Relaxed structures: Hf5In2N3

In Hf5In2N3, every In atom was replaced by Tl or Bi. Each began in the structure of Hf5In2N3, and the atoms and the lattice relaxed within its symmetry.

Hf5In2N3 (R-3m), relaxed in vdW-DF2 (VASP):
{"group": "R-3m", "cell": {"a": 3.281, "c": 54.039}, "sites": [["Hf", "3a", 0, 0, 0], ["Hf", "6c", 0, 0, 0.1905], ["Hf", "6c", 0, 0, 0.2837], ["In", "6c", 0, 0, 0.096], ["N", "3b", 0, 0, 0.5], ["N", "6c", 0, 0, 0.3572]]}

Hf5Tl2N3 (R-3m), relaxed in PBEsol (VASP):
{"group": "R-3m", "cell": {"a": 3.208, "c": 52.026}, "sites": [["Hf", "3a", 0, 0, 0], ["Hf", "6c", 0, 0, 0.1903], ["Hf", "6c", 0, 0, 0.2845], ["N", "3b", 0, 0, 0.5], ["N", "6c", 0, 0, 0.358], ["Tl", "6c", 0, 0, 0.0958]]}

Hf5Tl2N3 (R-3m), relaxed in vdW-DF2 (VASP):
{"group": "R-3m", "cell": {"a": 3.3, "c": 54.461}, "sites": [["Hf", "3a", 0, 0, 0], ["Hf", "6c", 0, 0, 0.1901], ["Hf", "6c", 0, 0, 0.2844], ["N", "3b", 0, 0, 0.5], ["N", "6c", 0, 0, 0.357], ["Tl", "6c", 0, 0, 0.096]]}

Hf5Bi2N3 (R-3m), relaxed in PBEsol (VASP):
{"group": "R-3m", "cell": {"a": 3.312, "c": 50.091}, "sites": [["Bi", "6c", 0, 0, 0.0959], ["Hf", "3a", 0, 0, 0], ["Hf", "6c", 0, 0, 0.1899], ["Hf", "6c", 0, 0, 0.285], ["N", "3b", 0, 0, 0.5], ["N", "6c", 0, 0, 0.3585]]}

Hf5Bi2N3 (R-3m), relaxed in vdW-DF2 (VASP):
{"group": "R-3m", "cell": {"a": 3.359, "c": 54.532}, "sites": [["Bi", "6c", 0, 0, 0.0962], ["Hf", "3a", 0, 0, 0], ["Hf", "6c", 0, 0, 0.1896], ["Hf", "6c", 0, 0, 0.2847], ["N", "3b", 0, 0, 0.5], ["N", "6c", 0, 0, 0.3563]]}

Hf5Bi2N3 (R-3m), held on the lattice of Hf5In2N3, relaxed in r2SCAN (VASP):
{"group": "R-3m", "cell": {"a": 3.203, "c": 52.594}, "sites": [["Bi", "6c", 0, 0, 0.0963], ["Hf", "3a", 0, 0, 0], ["Hf", "6c", 0, 0, 0.1903], ["Hf", "6c", 0, 0, 0.2839], ["N", "3b", 0, 0, 0.5], ["N", "6c", 0, 0, 0.3571]]}

Hf5Bi2N3 (R-3m), held on the lattice of Hf5In2N3, relaxed in PBEsol (VASP):
{"group": "R-3m", "cell": {"a": 3.188, "c": 52.152}, "sites": [["Bi", "6c", 0, 0, 0.0961], ["Hf", "3a", 0, 0, 0], ["Hf", "6c", 0, 0, 0.1903], ["Hf", "6c", 0, 0, 0.2841], ["N", "3b", 0, 0, 0.5], ["N", "6c", 0, 0, 0.3576]]}

Hf5Bi2N3 (R-3m), held on the lattice of Hf5In2N3, relaxed in vdW-DF2 (VASP):
{"group": "R-3m", "cell": {"a": 3.281, "c": 54.04}, "sites": [["Bi", "6c", 0, 0, 0.0963], ["Hf", "3a", 0, 0, 0], ["Hf", "6c", 0, 0, 0.1902], ["Hf", "6c", 0, 0, 0.2841], ["N", "3b", 0, 0, 0.5], ["N", "6c", 0, 0, 0.3566]]}
